Relaxed structures from a DFT study of the aqueous oxidation of the Ge-H bond of Ge(SiH3)F2-H (a cluster model of SiGe) by H2O2; 3 further explicit waters, multistep oxidation

They can include metastable forms and fragments. Learned potentials proposed many of the starting structures.

The reactants' complex (2 F, 1 Ge, 12 H, 5 O and 1 Si atoms, singlet), relaxed in B3LYP-D4 in a continuum of water:
21
pbc="F F F"
F -2.451 1.898 -1.725
Ge -1.144 0.708 -1.304
F -0.37 1.771 -0.062
Si 0.24 0.547 -3.247
H -1.939 -0.353 -0.546
O 0.323 -2.199 -0.261
O 0.763 -0.88 -0.623
O -1.178 -1.698 1.91
O 2.266 -0.276 1.48
O -0.074 0.766 2.477
H -0.327 1.417 -4.304
H 0.243 -0.868 -3.681
H 1.595 1.002 -2.865
H -0.285 -2.03 0.517
H 1.389 -0.622 0.122
H -0.865 -0.805 2.189
H -2.112 -1.575 1.679
H 1.554 0.162 2.002
H 2.932 0.412 1.327
H -0.285 1.327 3.238
H -0.274 1.296 1.679

The products' complex (2 F, 1 Ge, 12 H, 5 O and 1 Si atoms, singlet), relaxed in B3LYP-D4 in a continuum of water:
21
pbc="F F F"
F 1.678 -0.537 1.677
Ge 0.117 -1.309 1.288
F -0.441 -1.438 2.995
Si 0.191 -3.504 0.349
H -1.007 0.198 -0.155
O -0.79 0.741 -1.797
O -0.985 0.007 0.818
O -0.226 2.603 1.496
O 1.159 -1.052 -1.119
O -0.091 3.276 -1.164
H 1.612 -3.804 0.078
H -0.634 -3.472 -0.875
H -0.373 -4.43 1.357
H -1.498 0.671 -2.455
H -0.475 1.658 1.365
H -0.125 3.133 -0.185
H 0.646 2.574 1.919
H 0.565 -0.394 -1.546
H 2.011 -0.601 -1.017
H -0.743 3.971 -1.343
H -0.592 1.708 -1.686

An intermediate (2 F, 1 Ge, 12 H, 5 O and 1 Si atoms, singlet), relaxed in B3LYP-D4 in a continuum of water:
21
pbc="F F F"
F 0.875 -1.584 -0.387
Ge -0.842 -1.905 -0.862
F -0.466 -3.539 -1.577
Si -1.479 -0.622 -2.785
H -1.584 -2.32 0.407
O -0.926 1.519 -0.222
O -1.32 0.243 0.312
O -0.476 0.349 2.792
O 1.731 0.991 -0.313
O 2.034 1.33 2.407
H -0.363 0.294 -3.106
H -1.698 -1.584 -3.89
H -2.722 0.117 -2.475
H 0.058 1.42 -0.33
H 1.614 0.028 -0.446
H -0.971 0.992 3.322
H -1.024 0.281 1.279
H 2.31 1.296 -1.029
H 2.066 1.233 1.427
H 2.735 0.75 2.742
H 0.447 0.712 2.733

An intermediate (2 F, 1 Ge, 12 H, 5 O and 1 Si atoms, singlet), relaxed in B3LYP-D4 in a continuum of water:
21
pbc="F F F"
F -1.532 -1.237 1.371
Ge -1.242 0.673 1.485
F -1.061 2.608 1.241
Si 1.1 0.53 1.935
H -2.443 0.858 2.417
O -1.765 0.603 -0.349
O -1.869 1.874 -1.04
O -0.224 -0.802 -1.828
O 0.073 -2.698 -0.144
O 1.929 0.558 -2.264
H 1.82 1.063 0.752
H 1.517 -0.869 2.191
H 1.404 1.374 3.117
H 0.645 -0.29 -1.981
H -1.548 2.504 -0.346
H -0.033 -1.62 -1.232
H -0.845 -0.21 -1.26
H -0.344 -3.533 -0.409
H -0.545 -2.282 0.507
H 2.345 0.84 -1.432
H 2.616 0.054 -2.73
